Relaxed structures: Pm-3m BaMoO3(110) on P63/mmc PtSn(10-10)

1 cell of BaMoO3(110) on 1 of PtSn(10-10), with [001] along [1-210]; the film is strained by +2.4% and −4.1% in the plane and +1.0% along its normal. The learned potential PET-MAD placed the film on the substrate, for up to three pairs of terminations. DFT then relaxed up to 6 Å on each side of the interface, with the rest of the substrate held and the rest of the film rigid, and the same atoms of each slab alone.

The interface (5 Ba, 5 Mo, 15 O, 8 Pt and 8 Sn atoms), relaxed in r2SCAN+rVV10:
41
Lattice="4.1281 0 0 0 5.4663 0 0 0 43.2" pbc="T T F"
Sn 4.127 1.37 7.452
Pt 2.061 2.757 8.508
Pt 2.06 5.452 8.512
Sn 4.127 4.101 9.645
Sn 2.066 1.369 10.844
Pt 4.127 2.734 12.025
Pt 4.126 5.465 12.023
Sn 2.064 4.1 13.198
Sn 0 1.367 14.39
Pt 2.064 0.006 15.595
Pt 2.064 2.721 15.572
Sn 4.128 4.09 16.693
Sn 2.059 1.384 18.012
Pt 4.123 0.01 19.024
Pt 4.123 2.755 19.015
Sn 2.059 4.121 20.145
O 2.056 1.729 21.751
Ba 4.12 0.413 22.604
Mo 2.056 3.107 22.906
O 4.12 3.157 22.968
O 2.056 4.585 24.251
O 2.056 1.863 24.492
Ba 4.12 3.136 25.747
Mo 2.056 0.394 25.758
O 4.12 0.399 25.774
O 2.056 4.481 27.186
O 2.056 1.746 27.259
Ba 4.12 0.424 28.648
Mo 2.055 3.158 28.648
O 4.12 3.157 28.647
O 2.054 1.793 30.088
O 2.058 4.522 30.087
Mo 2.053 0.421 31.529
O 4.12 0.422 31.545
Ba 4.117 3.172 31.517
O 2.058 1.87 32.858
O 2.054 4.576 33.02
Mo 2.056 2.996 34.409
O 4.115 3.13 34.362
Ba 4.119 0.357 34.502
O 2.055 1.83 35.742

The strained slab of Pm-3m BaMoO3(110) alone (5 Ba, 5 Mo and 15 O atoms), relaxed in r2SCAN+rVV10:
25
Lattice="4.1281 0 0 0 5.4663 0 0 0 28" pbc="T T F"
O 2.054 1.758 6.948
Ba 4.115 0.354 8.061
Mo 2.05 2.998 8.244
O 4.118 3.102 8.255
O 2.053 4.561 9.597
O 2.055 1.893 9.851
Mo 2.054 0.377 11.088
O 4.118 0.392 11.084
Ba 4.117 3.133 11.119
O 2.054 4.48 12.532
O 2.053 1.741 12.601
Ba 4.117 0.413 13.996
Mo 2.053 3.146 13.996
O 4.118 3.146 13.994
O 2.052 1.782 15.436
O 2.055 4.511 15.435
Mo 2.051 0.41 16.877
O 4.118 0.411 16.892
Ba 4.114 3.16 16.865
O 2.056 1.859 18.206
O 2.051 4.565 18.368
O 4.112 3.119 19.71
Ba 4.117 0.346 19.849
Mo 2.054 2.985 19.757
O 2.052 1.819 21.089
